Relaxed structures: amorphous Zr61Hf39 oxynitride with 50% N

A learned potential made each cell by melting and quenching, and DFT then relaxed it at 0 K.

A cell of the glass, with its volume free (Hf15N30O31Zr23), relaxed in r2SCAN+rVV10:
99
Lattice="10.8308 0 0 0 10.8308 0 0 0 10.8308" pbc="T T T"
O 4.654 1.907 0.153
Hf 3.476 6.393 0.239
Zr 5.567 10.647 0.346
O 10.041 0.793 0.642
Zr 8.057 1.726 0.697
N 9.625 3.321 0.79
O 5.437 5.577 0.903
Hf 2.204 9.864 0.913
N 1.646 6.008 1
O 9.062 6.087 0.955
O 8.003 8.575 0.953
N 1.391 2.882 1.216
Zr 6.265 7.327 1.309
N 6.828 3.308 1.519
Zr 0.119 7.24 1.608
Hf 3.08 1.772 1.704
N 4.018 10.477 1.662
O 4.228 7.523 1.823
N 6.902 0.253 1.877
O 3.763 3.71 2.309
O 1.456 0.431 2.432
Hf 10.694 1.885 2.441
Zr 8.754 4.35 2.397
Hf 1.755 4.559 2.436
N 1.535 8.614 2.414
Zr 8.344 9.357 2.888
O 10.659 5.359 2.966
N 9.663 0.135 3.237
O 6.853 7.73 3.163
Hf 5.66 3.485 3.304
Hf 5.542 0.225 3.502
Hf 3.192 7.919 3.508
N 9.156 2.763 3.563
N 10.028 8.061 3.62
O 3.784 1.449 3.663
O 1.296 2.912 3.83
O 7.11 4.872 3.808
Zr 0.501 9.906 3.905
N 2.258 6.083 3.956
N 6.414 1.899 4.393
O 4.402 9.538 4.535
N 7.118 10 4.485
Zr 0.36 6.646 4.697
O 4.69 6.991 4.681
Zr 8.435 1.072 4.828
O 1.922 8.646 5.046
N 4.438 3.591 5.072
Hf 2.608 2.375 5.194
Zr 6.236 8.228 5.166
Zr 3.627 5.372 5.428
N 1.598 0.493 5.564
Zr 8.134 4.99 5.563
O 10.107 5.026 5.667
N 9.724 10.104 5.73
Zr 3.1 10.015 6.089
N 7.664 6.902 6.219
O 9.613 1.967 6.309
Zr 5.65 2.49 6.518
N 2.148 4.325 6.522
O 3.893 1.197 6.743
N 0.24 7.122 6.784
Hf 0.017 0.423 6.92
O 7.339 3.807 6.917
Hf 9.47 8.464 6.861
N 7.142 1.032 6.968
O 4.864 5.514 7.06
N 5.579 8.588 7.295
Hf 0.42 5.161 7.481
O 2.627 8.994 7.759
Zr 6.338 6.643 7.946
Zr 8.501 2.196 8.111
N 10.78 9.526 8.152
Hf 6.743 10.316 8.193
Zr 3.446 4.62 8.395
N 4.964 3.095 8.514
O 9.986 3.871 8.504
N 8.208 8.818 8.561
N 10.226 1.227 8.8
O 2.119 2.899 8.82
O 1.874 5.965 8.76
Hf 4.227 8.696 8.931
Zr 0.953 7.916 8.95
Hf 3.705 1.53 9.083
N 4.877 10.65 9.098
O 10.136 6.367 9.2
O 4.493 6.662 9.208
N 7.311 6.013 9.692
N 7.662 0.472 9.835
O 7.602 3.171 9.79
Zr 9.67 10.353 9.833
Zr 9.024 4.687 10.123
Zr 8.681 7.566 10.123
Zr 0.743 2.222 10.173
O 2.681 8.318 10.343
O 3.668 4.473 10.422
N 2.151 0.73 10.463
Zr 5.681 3.826 10.639
O 5.581 8.63 10.67
N 10.682 8.556 10.734

A cell of the glass, with its volume free (Hf14N30O29Zr23), relaxed in r2SCAN+rVV10:
96
Lattice="10.8413 0 0 0 10.8413 0 0 0 10.8413" pbc="T T T"
O 0.109 9.678 0.026
Hf 1.805 5.655 0.1
N 8.462 0.377 0.162
Zr 5.114 3.768 0.45
Hf 9.393 5.241 0.546
O 9.155 7.454 0.529
Hf 2.386 1.382 0.735
Zr 7.971 9.193 0.656
O 0.414 4.351 0.98
Zr 4.938 6.957 1.027
O 8.888 3.35 1.204
Zr 1.871 8.888 1.183
Zr 7.558 1.784 1.34
N 0.838 7.156 1.271
Zr 4.82 10.041 1.298
O 6.327 5.466 1.387
N 3.453 5.318 1.455
N 6.355 8.436 1.641
N 0.348 1.267 1.828
N 3.689 8.446 1.97
O 6.003 2.982 2.203
O 6.225 0.406 2.293
N 3.45 0.541 2.454
Zr 10.493 3.07 2.518
Hf 10.156 7.688 2.5
N 9.317 5.749 2.611
N 8.786 9.334 2.78
O 0.801 9.534 2.922
O 8.831 1.609 3.115
Zr 6.138 4.797 3.32
Zr 4.993 1.649 3.519
Hf 2.949 5.053 3.476
Hf 10 0.038 3.64
O 1.374 3.875 3.668
Zr 6.911 8.45 3.689
N 4.355 3.731 4.058
N 5.495 6.655 4.077
Zr 2.429 10.596 4.128
O 10.814 7.178 4.314
O 9.891 3.454 4.566
Zr 9.311 5.58 4.597
O 0.865 0.757 4.818
N 7.455 4.556 4.792
O 5.443 9.411 4.758
O 2.61 6.442 4.942
O 3.803 0.865 5.149
N 8.069 7.378 5.071
N 6.217 1.813 5.201
Hf 4.18 7.772 5.222
O 2.477 8.956 5.374
Hf 8.162 2.574 5.524
O 9.269 0.81 5.583
Zr 0.817 3.703 5.759
O 10.424 9.312 5.822
Zr 0.882 7.56 5.961
Zr 4.495 3.036 6.222
Hf 6.598 5.987 6.194
N 10.817 5.479 6.319
O 2.679 3.931 6.45
Zr 5.653 0.098 6.457
Hf 0.092 0.353 6.833
Zr 8.705 8.385 6.76
N 4.986 7.223 6.992
N 7.239 9.735 7.137
O 0.718 2.267 7.188
N 8.556 3.671 7.228
N 5.563 4.46 7.221
N 7.824 6.669 7.704
N 3.852 1.847 7.824
O 10.454 7.617 7.781
O 1.384 9.981 7.814
N 6.582 1.444 7.947
Hf 9.421 5.402 8.048
N 4.642 9.95 8.031
O 9.807 0.442 8.543
Hf 4.355 5.77 8.525
Zr 6.963 3.52 8.632
Hf 6.05 8.476 8.588
Zr 2.29 2.894 8.665
Zr 7.86 0.138 8.903
Zr 2.878 9.342 8.947
N 2.644 4.908 9.187
Zr 4.872 1.068 9.412
O 8.202 8.876 9.396
O 8.392 4.635 9.721
O 5.642 4.852 9.734
O 10.635 5.825 9.77
N 4.796 7.428 9.845
Zr 10.7 7.912 9.802
N 1.919 7.736 9.887
N 1.128 1.826 9.975
O 6.119 10.131 10.249
N 6.424 2.352 10.444
N 3.689 2.489 10.569
Hf 10.468 0.726 10.68
N 3.195 10.483 10.68

A cell of the glass, with its volume free (Hf15N30O31Zr23), relaxed in r2SCAN+rVV10:
99
Lattice="10.8935 0 0 0 10.8935 0 0 0 10.8935" pbc="T T T"
Hf 10.706 0.461 0.014
N 8.307 8.295 0.098
O 6.441 10.765 0.056
Hf 1.258 3.926 0.437
Zr 3.776 6.664 0.55
N 8.139 5.587 0.617
O 8.046 2.978 0.889
Zr 4.602 9.922 0.922
N 10.683 6.92 1.05
Zr 6.816 7.178 0.951
N 9.154 0.791 1.23
Zr 4.01 2.244 1.186
Zr 6.533 4.207 1.23
N 2.904 8.631 1.274
N 0.331 9.753 1.345
N 2.659 5.162 1.489
N 10.63 3.793 1.923
Hf 9.46 8.771 1.869
O 4.822 0.713 2.327
N 2.292 2.101 2.312
Hf 9.592 5.579 2.257
O 4.917 6.688 2.436
O 5.794 9.162 2.536
Hf 9.062 2.305 2.574
O 8.071 7.179 2.685
N 5.026 3.603 2.751
Zr 1.506 9.157 3.023
O 7.715 4.433 3.101
Zr 3.644 5.151 3.282
N 8.565 9.88 3.307
O 7.323 1.768 3.548
Hf 1.016 3.198 3.527
N 10.761 8.054 3.588
Zr 6.805 10.684 3.737
Hf 3.32 1.029 3.857
O 2.636 7.347 3.931
Zr 4.528 8.267 3.946
O 3.233 9.95 3.897
N 10.293 2.194 4.269
O 9.89 5.606 4.318
O 0.66 10.52 4.444
Zr 6.188 3.178 4.527
N 1.982 4.738 4.5
Zr 7.62 6.242 4.468
Zr 0.805 6.528 4.823
O 4.957 1.493 4.934
Zr 9.78 9.427 4.95
N 2.155 2.099 5.132
N 5.788 7.066 5.181
O 5.488 9.736 5.173
O 4.47 4.447 5.513
N 8.473 7.667 5.636
O 7.853 10.471 5.638
O 7.299 4.604 5.66
Zr 0.331 1.286 5.79
O 6.881 2.148 6.428
Hf 2.606 3.742 6.355
Zr 6.834 8.752 6.416
N 0.348 7.674 6.502
N 10.11 10.683 6.736
Hf 4.882 6.09 6.846
N 0.87 4.916 6.945
Zr 5.025 0.76 6.963
O 9.522 2.572 7.133
N 3.277 7.39 7.082
Hf 9.53 6.92 7.227
Zr 8.283 0.767 7.392
Hf 7.698 3.766 7.472
O 1.397 2.275 7.617
O 5.804 7.73 7.911
N 3.502 10.529 7.851
N 6.503 10.489 7.911
N 4.182 2.286 8.017
O 6.057 4.807 8.048
O 3.368 4.973 8.071
Hf 1.627 6.501 8.081
O 8.457 8.44 8.089
O 9.075 5.147 8.229
Zr 0.013 3.652 8.301
Zr 10.439 9.585 8.401
Zr 3.995 8.645 8.5
O 7.612 2.36 8.902
Zr 2.654 1.14 9.03
N 10.833 7.584 9.075
Zr 4.702 3.881 9.325
N 9.082 0.047 9.434
Zr 7.094 9.288 9.601
N 1.102 10.182 9.597
O 2.691 7.37 9.742
N 0.49 5.004 9.816
O 0.619 2.195 10.214
Hf 9.704 6.317 10.285
O 3.03 3.146 10.407
N 5.339 8.378 10.541
Hf 7.702 1.359 10.656
O 3.608 0.553 10.809
O 5.705 2.712 10.849
Hf 1.181 8.453 10.849
N 5.356 5.459 10.865

A cell of the glass, with its volume free (Hf14N30O29Zr23), relaxed in r2SCAN+rVV10:
96
Lattice="10.8123 0 0 0 10.8123 0 0 0 10.8123" pbc="T T T"
O 0.006 6.314 0.038
Zr 7.541 2.375 0.056
N 0.064 3.291 0.1
O 2.653 5.603 0.074
Hf 4.887 0.578 0.237
Zr 2.092 3.635 0.222
N 0.431 8.919 0.161
O 6.109 3.93 0.3
N 7.769 6.495 0.346
Hf 6.669 8.248 0.533
Zr 9.295 5.081 0.612
O 3.424 2.095 0.657
Hf 2.034 10.035 0.816
O 8.193 9.552 0.872
O 9.192 1.122 0.969
Zr 3.882 6.652 1.367
N 6.373 1.38 1.452
Zr 0.615 7.352 1.745
O 2.599 8.342 1.746
N 8.336 3.572 1.856
N 1.149 0.522 2.112
O 3.869 10.661 2.061
Zr 10.637 2.143 2.153
N 5.42 8.006 2.178
Hf 5.963 3.563 2.323
N 1.704 3.353 2.358
Zr 7.934 0.222 2.515
N 4.717 5.222 2.484
O 2.052 6.146 2.68
Zr 3.003 1.747 2.772
N 10.009 5.829 2.751
O 10.746 8.6 3.14
O 7.845 9.301 3.403
O 9.76 0.644 3.54
Zr 4.083 9.133 3.523
Hf 0.945 4.765 3.63
Hf 6.183 6.613 3.602
N 4.621 2.709 3.73
Zr 8.725 4.395 3.776
N 10.361 3.127 4.136
N 6.652 4.522 4.082
Zr 0.612 10.333 4.25
N 7.336 1.126 4.364
O 2.118 1.186 4.511
Zr 4.004 4.72 4.578
Zr 9.615 7.467 4.589
O 2.347 9.153 4.671
O 5.37 9.86 4.673
N 4.632 6.789 4.864
N 7.451 7.38 5.089
Hf 6.103 2.501 5.273
Zr 9.152 1.644 5.377
N 2.01 4.353 5.375
O 0.806 6.909 5.395
Zr 7.34 9.721 5.353
N 9.727 9.198 5.511
O 9.511 5.459 5.556
Hf 1.396 2.366 6.005
N 0.169 0.704 6.094
O 7.926 3.242 6.054
O 4.706 3.796 6.278
Hf 5.993 7.195 6.607
Zr 2.415 8.017 6.565
Hf 0.596 5.406 6.747
N 8.238 0.282 6.804
O 5.645 1.45 6.972
N 10.617 3.423 7.311
N 6.284 9.106 7.342
O 3.465 9.697 7.284
Hf 10.012 10.089 7.281
O 2.718 1.725 7.375
Zr 8.591 4.721 7.397
N 4.139 7.19 7.587
O 7.043 5.955 7.831
N 0.998 9.001 7.756
O 9.865 6.238 7.98
Hf 4.406 2.771 8.061
N 1.679 6.418 8.11
Zr 6.792 0.222 8.257
Zr 2.056 10.769 8.322
O 5.091 4.522 8.725
Zr 4.621 8.858 8.831
Zr 3.487 5.77 8.978
O 9.31 9.027 8.971
Zr 10.177 2.477 9.134
O 2.765 3.675 9.07
Zr 0.127 7.565 9.128
N 0.211 0.59 9.194
O 8.356 1.108 9.413
O 5.596 1.751 9.494
N 8.388 4.031 9.486
Hf 6.593 5.409 9.839
N 3.238 10.318 9.961
N 6.004 9.873 10.075
N 5.008 7.012 10.253
Hf 9.709 10.261 10.525

A cell of the glass, with its volume free (Hf15N30O31Zr23), relaxed in r2SCAN+rVV10:
99
Lattice="10.93 0 0 0 10.93 0 0 0 10.93" pbc="T T T"
N 6.76 3.171 0.134
O 9.774 4.872 0.103
N 0.973 8.152 0.143
Zr 7.872 1.378 0.159
N 1.486 5.062 0.166
O 5.831 0.466 0.309
N 4.057 4.132 0.258
Zr 9.91 9.367 0.339
Hf 3.24 5.997 0.542
Zr 1.593 0.947 0.642
Zr 7.068 7.731 0.74
Hf 4.982 2.372 0.812
Zr 4.454 9.934 0.773
O 9.541 2.503 1.17
Zr 8.054 4.585 1.197
O 3.39 7.954 1.35
Hf 0.17 4.047 1.558
N 0.079 10.642 1.629
N 8.505 8.788 1.739
O 2.8 10.491 1.745
O 1.823 2.565 1.841
N 5.711 8.76 2.005
N 7.816 0.746 2.096
Zr 1.525 8.866 2.087
O 7.432 6.28 2.205
O 4.169 5.644 2.592
N 9.917 5.342 2.686
Hf 9.757 1.115 2.766
N 4.982 2.626 2.765
O 1.614 4.948 2.88
O 10.855 7.889 2.987
Hf 7.096 9.992 3.034
Zr 3.255 3.663 3.08
Hf 4.353 7.511 3.205
O 7.832 3.604 3.256
Zr 8.893 7.25 3.319
O 10.623 2.832 3.515
N 2.386 7.773 3.785
Hf 6.601 2.047 3.918
Hf 0.781 6.321 4.036
N 5.808 0.166 4.177
O 0.031 0.371 4.44
Hf 9.374 4.3 4.425
O 8.519 1.058 4.542
N 8.207 9.017 4.547
N 2.784 2.818 4.866
O 5.103 8.343 4.918
O 7.04 6.251 4.97
O 2.836 10.34 4.957
N 9.806 6.391 5.094
Zr 0.918 2.12 5.152
O 0.208 4.053 5.588
Zr 9.473 10.407 5.581
Zr 2.09 8.721 5.707
Zr 4.706 10.423 5.695
N 6.085 2.792 5.848
Zr 6.95 8.072 5.949
O 1.392 6.623 6.001
O 0.167 9.177 6.228
O 8.634 3.772 6.284
Zr 6.305 4.931 6.316
Zr 4.068 2.828 6.512
N 4.274 5.019 6.546
Hf 10.329 7.29 6.86
N 3.93 0.85 7.115
O 0.489 1.921 7.13
N 8.91 0.444 7.295
N 5.985 9.569 7.254
Zr 7.682 2.25 7.366
N 3.192 8.266 7.406
N 8.602 8.381 7.423
Hf 10.527 3.978 7.55
Zr 2.777 6.038 7.551
O 6.35 6.7 7.618
O 6.83 4.08 8.168
N 9.705 5.784 8.201
N 1.453 4.562 8.335
O 0.879 7.421 8.449
Hf 7.679 9.987 8.481
Hf 4.983 8.197 8.595
O 9.305 2.713 8.7
O 4.202 3.039 8.676
Zr 10.444 0.975 8.752
O 6.68 1.063 8.802
Hf 8.009 6.764 8.923
Zr 4.581 0.748 8.975
Hf 1.966 8.893 9.347
N 3.961 6.372 9.5
O 0.96 10.57 9.487
Zr 5.587 4.652 9.699
N 3.917 9.613 9.748
N 6.763 8.561 9.758
Zr 2.4 3.435 9.859
Zr 0.074 6.236 10.016
N 9.043 10.837 10.039
O 0.713 2.231 10.17
O 9.318 7.537 10.324
N 3.378 1.41 10.611
N 7.024 5.839 10.555
